Relaxed structures: Hf6O

In Hf6O, one O atom in 4 was replaced by N, P or S. All runs used one cell of 28 atoms, in which the atoms and the lattice relaxed.

Hf6O (C2/m), relaxed in r2SCAN:
{"group": "C2/m", "cell": {"a": 5.554, "b": 9.617, "c": 5.1, "beta": 90.0}, "sites": [["Hf", "4i", 0.1675, 0.5, 0.7432], ["Hf", "8j", 0.1662, 0.1662, 0.7431], ["O", "2a", 0, 0, 0]]}

Hf6O (C2/m), relaxed in PBEsol:
{"group": "C2/m", "cell": {"a": 5.497, "b": 9.523, "c": 5.066, "beta": 90.0}, "sites": [["Hf", "4i", 0.1666, 0.5, 0.7436], ["Hf", "8j", 0.1668, 0.1666, 0.7436], ["O", "2a", 0, 0, 0]]}

N substituting for O in Hf6O (C2/m), 1 in 4, relaxed in r2SCAN:
{"group": "C2/m", "cell": {"a": 11.622, "b": 9.625, "c": 11.115, "beta": 118.56}, "sites": [["Hf", "4i", 0.1274, 0, 0.2275], ["Hf", "4i", 0.1278, 0.5, 0.9801], ["Hf", "4i", 0.1287, 0.5, 0.4809], ["Hf", "4i", 0.1288, 0, 0.7301], ["Hf", "8j", 0.1275, 0.1642, 0.9819], ["Hf", "8j", 0.1277, 0.334, 0.7304], ["Hf", "8j", 0.1285, 0.1662, 0.481], ["Hf", "8j", 0.129, 0.3342, 0.2318], ["N", "2a", 0, 0, 0], ["O", "2c", 0, 0, 0.5], ["O", "4i", 0.0004, 0.5, 0.2502]]}

N substituting for O in Hf6O (C2/m), 1 in 4, relaxed in PBEsol:
{"group": "C2/m", "cell": {"a": 11.529, "b": 9.53, "c": 11.005, "beta": 118.5}, "sites": [["Hf", "4i", 0.1272, 0, 0.228], ["Hf", "4i", 0.1274, 0.5, 0.9804], ["Hf", "4i", 0.1284, 0.5, 0.4812], ["Hf", "4i", 0.1285, 0, 0.7305], ["Hf", "8j", 0.1273, 0.1646, 0.9815], ["Hf", "8j", 0.1274, 0.3335, 0.7299], ["Hf", "8j", 0.1282, 0.1668, 0.4808], ["Hf", "8j", 0.1287, 0.3337, 0.2313], ["N", "2a", 0, 0, 0], ["O", "2c", 0, 0, 0.5], ["O", "4i", 0.0003, 0.5, 0.2502]]}

P substituting for O in Hf6O (C2/m), 1 in 4, relaxed in r2SCAN:
{"group": "C2/m", "cell": {"a": 11.811, "b": 9.69, "c": 11.17, "beta": 118.29}, "sites": [["Hf", "4i", 0.1266, 0.5, 0.4754], ["Hf", "4i", 0.1269, 0.5, 0.9784], ["Hf", "4i", 0.129, 0, 0.7309], ["Hf", "4i", 0.1436, 0, 0.248], ["Hf", "8j", 0.1254, 0.3336, 0.7284], ["Hf", "8j", 0.1295, 0.1658, 0.4837], ["Hf", "8j", 0.1313, 0.3347, 0.2313], ["Hf", "8j", 0.1391, 0.1741, 0.983], ["O", "2c", 0, 0, 0.5], ["O", "4i", 0.0012, 0.5, 0.2497], ["P", "2a", 0, 0, 0]]}

P substituting for O in Hf6O (C2/m), 1 in 4, relaxed in PBEsol:
{"group": "C2/m", "cell": {"a": 11.724, "b": 9.591, "c": 11.055, "beta": 118.2}, "sites": [["Hf", "4i", 0.1259, 0.5, 0.4755], ["Hf", "4i", 0.127, 0.5, 0.9788], ["Hf", "4i", 0.1284, 0, 0.7309], ["Hf", "4i", 0.1435, 0, 0.2489], ["Hf", "8j", 0.1252, 0.3333, 0.7279], ["Hf", "8j", 0.1293, 0.1662, 0.4837], ["Hf", "8j", 0.1306, 0.3345, 0.2307], ["Hf", "8j", 0.1387, 0.1752, 0.9823], ["O", "2c", 0, 0, 0.5], ["O", "4i", 0.0007, 0.5, 0.2492], ["P", "2a", 0, 0, 0]]}

S substituting for O in Hf6O (C2/m), 1 in 4, relaxed in r2SCAN:
{"group": "C2/m", "cell": {"a": 11.776, "b": 9.683, "c": 11.168, "beta": 118.38}, "sites": [["Hf", "4i", 0.1266, 0.5, 0.4763], ["Hf", "4i", 0.1276, 0.5, 0.9791], ["Hf", "4i", 0.1288, 0, 0.7302], ["Hf", "4i", 0.1405, 0, 0.2463], ["Hf", "8j", 0.1266, 0.3338, 0.7292], ["Hf", "8j", 0.1293, 0.1659, 0.4833], ["Hf", "8j", 0.1303, 0.3348, 0.2313], ["Hf", "8j", 0.1366, 0.1739, 0.9814], ["O", "2c", 0, 0, 0.5], ["O", "4i", 0.0002, 0.5, 0.2494], ["S", "2a", 0, 0, 0]]}

S substituting for O in Hf6O (C2/m), 1 in 4, relaxed in PBEsol:
{"group": "C2/m", "cell": {"a": 11.69, "b": 9.584, "c": 11.054, "beta": 118.31}, "sites": [["Hf", "4i", 0.1261, 0.5, 0.4765], ["Hf", "4i", 0.1277, 0.5, 0.9795], ["Hf", "4i", 0.1284, 0, 0.7304], ["Hf", "4i", 0.1402, 0, 0.2468], ["Hf", "8j", 0.1265, 0.3335, 0.7288], ["Hf", "8j", 0.1291, 0.1664, 0.4831], ["Hf", "8j", 0.1298, 0.3344, 0.2309], ["Hf", "8j", 0.1362, 0.1748, 0.9809], ["O", "2c", 0, 0, 0.5], ["O", "4i", 0.0002, 0.5, 0.751], ["S", "2a", 0, 0, 0]]}
